Relaxed structures: YGaB2O6

In YGaB2O6, every Y atom was replaced by Sc, La or Lu. Each began in the structure of YGaB2O6, and the atoms and the lattice relaxed within its symmetry.

YGaB2O6 (R-3), relaxed in r2SCAN (VASP):
{"group": "R-3", "cell": {"a": 4.762, "c": 15.505}, "sites": [["B", "6c", 0, 0, 0.2608], ["Ga", "3a", 0, 0, 0], ["O", "18f", 0.0299, 0.636, 0.4092], ["Y", "3b", 0, 0, 0.5]]}

ScGaB2O6 (R-3), relaxed in r2SCAN (VASP):
{"group": "R-3", "cell": {"a": 4.669, "c": 14.824}, "sites": [["B", "6c", 0, 0, 0.2559], ["Ga", "3a", 0, 0, 0], ["O", "18f", 0.0131, 0.3016, 0.7461], ["Sc", "3b", 0, 0, 0.5]]}

ScGaB2O6 (R-3), relaxed in PBEsol (VASP):
{"group": "R-3", "cell": {"a": 4.669, "c": 14.758}, "sites": [["B", "6c", 0, 0, 0.2559], ["Ga", "3a", 0, 0, 0], ["O", "18f", 0.0114, 0.3018, 0.7462], ["Sc", "3b", 0, 0, 0.5]]}

LaGaB2O6 (R-3), relaxed in PBEsol (VASP):
{"group": "R-3", "cell": {"a": 4.848, "c": 16.103}, "sites": [["B", "6c", 0, 0, 0.2647], ["Ga", "3a", 0, 0, 0], ["La", "3b", 0, 0, 0.5], ["O", "18f", 0.0275, 0.4091, 0.4063]]}

LuGaB2O6 (R-3), relaxed in r2SCAN (VASP):
{"group": "R-3", "cell": {"a": 4.739, "c": 15.291}, "sites": [["B", "6c", 0, 0, 0.2594], ["Ga", "3a", 0, 0, 0], ["Lu", "3b", 0, 0, 0.5], ["O", "18f", 0.0258, 0.3029, 0.7435]]}

LuGaB2O6 (R-3), relaxed in PBEsol (VASP):
{"group": "R-3", "cell": {"a": 4.739, "c": 15.23}, "sites": [["B", "6c", 0, 0, 0.2595], ["Ga", "3a", 0, 0, 0], ["Lu", "3b", 0, 0, 0.5], ["O", "18f", 0.0242, 0.3031, 0.7437]]}

LaGaB2O6 (R-3), held on the lattice of YGaB2O6, relaxed in r2SCAN (VASP):
{"group": "R-3", "cell": {"a": 4.762, "c": 15.505}, "sites": [["B", "6c", 0, 0, 0.2636], ["Ga", "3a", 0, 0, 0], ["La", "3b", 0, 0, 0.5], ["O", "18f", 0.0245, 0.4126, 0.4073]]}

LaGaB2O6 (R-3), held on the lattice of YGaB2O6, relaxed in PBEsol (VASP):
{"group": "R-3", "cell": {"a": 4.759, "c": 15.439}, "sites": [["B", "6c", 0, 0, 0.2637], ["Ga", "3a", 0, 0, 0], ["La", "3b", 0, 0, 0.5], ["O", "18f", 0.0244, 0.4095, 0.4074]]}
